Orthorhombic Cs2Na2ZrSe4 from first principles

This crystal was built from Cs2Li2ZrSe4 (C222; itself a constructed crystal) by replacing Li by Na.

How was it computed?
VASP relaxed the cell in HSE06, with PBE PAW potentials (Na_pv, Se, Zr_sv, Cs_sv), a 520 eV cutoff, Gaussian smearing of 0.02 eV, 25% exact exchange screened at 0.2 1/Å, and energies, forces and stresses corrected to twice the k-points along each axis by r2SCAN's change. A copy was also relaxed with r2SCAN (VASP) and the machine-learned potential SevenNet-0+D3(BJ).

Computing times, on virtual CPUs of a shared Intel Xeon server
Method | k-points | One run
HSE06 (VASP) | 3×3×3 | 6.9 min on 16 CPUs
r2SCAN (VASP) | 5×5×4 | 4.2 min on 4 CPUs
TPSS (VASP) | 5×5×4 | 5.1 min on 2 CPUs
DD-RSH-CAM (VASP) | 3×3×2 | 5.5 min on 16 CPUs
SevenNet-0+D3(BJ) | n/a | under 1 s on 1 CPU
One run is the wall time to compute the 9-atom cell from scratch, at fixed geometry with those k-points, plus any analysis of its bands, orbitals and charges, which differs between methods. One run of DD-RSH-CAM (VASP) leaves out the run for its permittivity. Semilocal runs correct the energies, forces and stresses of HSE06 (VASP) for a coarse k-mesh, and a single run's time leaves them out.

A machine-learned potential finds that this structure, once disturbed, distorts and gains at least 8 meV per atom. The HSE06 k-mesh is coarse, which can put its gap about 0.05 eV off.

Where are the atoms?
The crystal is orthorhombic (C222). Its primitive cell in extended XYZ format, in Å:
9
Lattice="3.4544 -7.3236 0 3.4544 7.3236 0 0 0 6.8809" pbc="T T T"
Na 0 0 0
Na 3.454 0 3.44
Se 4.897 -1.499 5.442
Se 2.012 1.499 5.442
Se 4.897 1.499 1.439
Se 2.012 -1.499 1.439
Zr 3.454 0 0
Cs 1.727 3.662 1.715
Cs 1.727 -3.662 5.166

What does the calculation predict?
Property | HSE06 | r2SCAN | SevenNet-0+D3(BJ)
Band gap (eV) | 3.41 | 2.99 | n/a
Formation energy (eV/atom) | −1.411 | −1.490 | −1.239
Volume per atom (Å³) | 38.68 | 37.62 | 34.95
Bulk modulus (GPa) | n/a | n/a | 15

The hybrid DD-RSH-CAM in the program VASP disagrees on the band gap, giving 4.52 eV.

What is known of its stability?
At 0 K, PBEsol in the program VASP finds a vibration that is very soft or unstable.